Orthorhombic CrAg3Te2S2 from first principles

This crystal was modelled from CrAg3Se4 (P-43m; itself a constructed crystal) by replacing Se by S, then replacing 50% of the S by Te in an ordered pattern.

Method
The geometry is from r2SCAN (our DFT code, 500 eV cutoff) under symmetry constraints. Values from the hybrid HSE06 (our DFT code) and PBEsol (our DFT code) follow a separate relaxation.

Computing times, on virtual CPUs of a shared AMD EPYC server
Method | k-points | One run
r2SCAN (our DFT code) | 6×6×6 | 2.2 min on 2 CPUs
PBEsol (our DFT code) | 6×6×6 | 2.3 min on 1 CPU
mBEEF (VASP) | 6×6×6 | not given
r2SCAN (our DFT code, second run) | 6×6×6 | 90 s on 2 CPUs
HISS (our DFT code) | 5×5×5 | 1.7 min on 8 CPUs
HSE06 (our DFT code) | 5×5×5 | 2.2 min on 8 CPUs
PBEsol+DMFT (w2dynamics) | 6×6×6 | not given
One run is the wall time to compute the 8-atom cell from scratch, at fixed geometry with those k-points, plus any analysis of its bands, orbitals and charges, which differs between methods. DMFT's k-points and times are for primitive cells, which can have fewer atoms, and one run covers its bands and all the iterations of its loop.

r2SCAN tends to overstate a metal's moments. The formation energy's elemental references include the S8 molecule. HSE06 tends to make a metal's bands too wide and its moments too large, so a GGA is often nearer to measurement. Bulk CrAg3Te2S2 was computed with parallel spins. At its relaxed geometry under PBEsol, the lower of two antiparallel starts ends about 30 meV per magnetic atom higher, and no other order was tried. That test may not hold for r2SCAN, which finds much larger moments.

Properties
Property | r2SCAN | HSE06 | PBEsol
Formation energy (eV/atom) | −0.180 | −0.145 | −0.087
Spin moment per atom (μB) | 0.17 | 0.15 | 0.14
Volume per atom (Å³) | 29.98 | 31.45 | 27.98
Bulk modulus (GPa) | n/a | n/a | 25

It has no band gap in r2SCAN. It has none in HISS or HSE06 either. Local-orbital LDA in the program CP2K has no result, as it failed a test of convergence. Dynamical mean-field theory (PBEsol+DMFT in w2dynamics; U = 4.5 eV and J = 0.7 eV on Cr d; a static U of 3 eV on S p and 2 eV on Te p) describes the paramagnet at 600 K. Such results depend on U and J, and some true Mott insulators stay metals. The paramagnet is a metal whose quasiparticles are damped, so its mass enhancement is rough. It has a mass enhancement of 2.6 and unscreened d moments of up to 1.7 μB.

Stability
At 0 K, r2SCAN finds no imaginary vibration at the zone centre. Its r2SCAN energy of mixing from CrAg3S4 and CrAg3Te4 in the P-43m structure is −10 meV/atom.

Structure
The crystal is orthorhombic (Cmm2). Its primitive cell in extended XYZ format, in Å:
8
Lattice="6.2082 0 -0.2816 0 6.2367 0 -0.2816 0 6.2082" pbc="T T T"
Cr 2.963 3.184 2.963
Te 1.446 1.673 1.446
Te 4.481 1.673 4.481
S 1.693 4.456 4.234
S 4.234 4.456 1.693
Ag -0.141 3.194 3.104
Ag 2.963 6.234 2.963
Ag 3.104 3.194 -0.141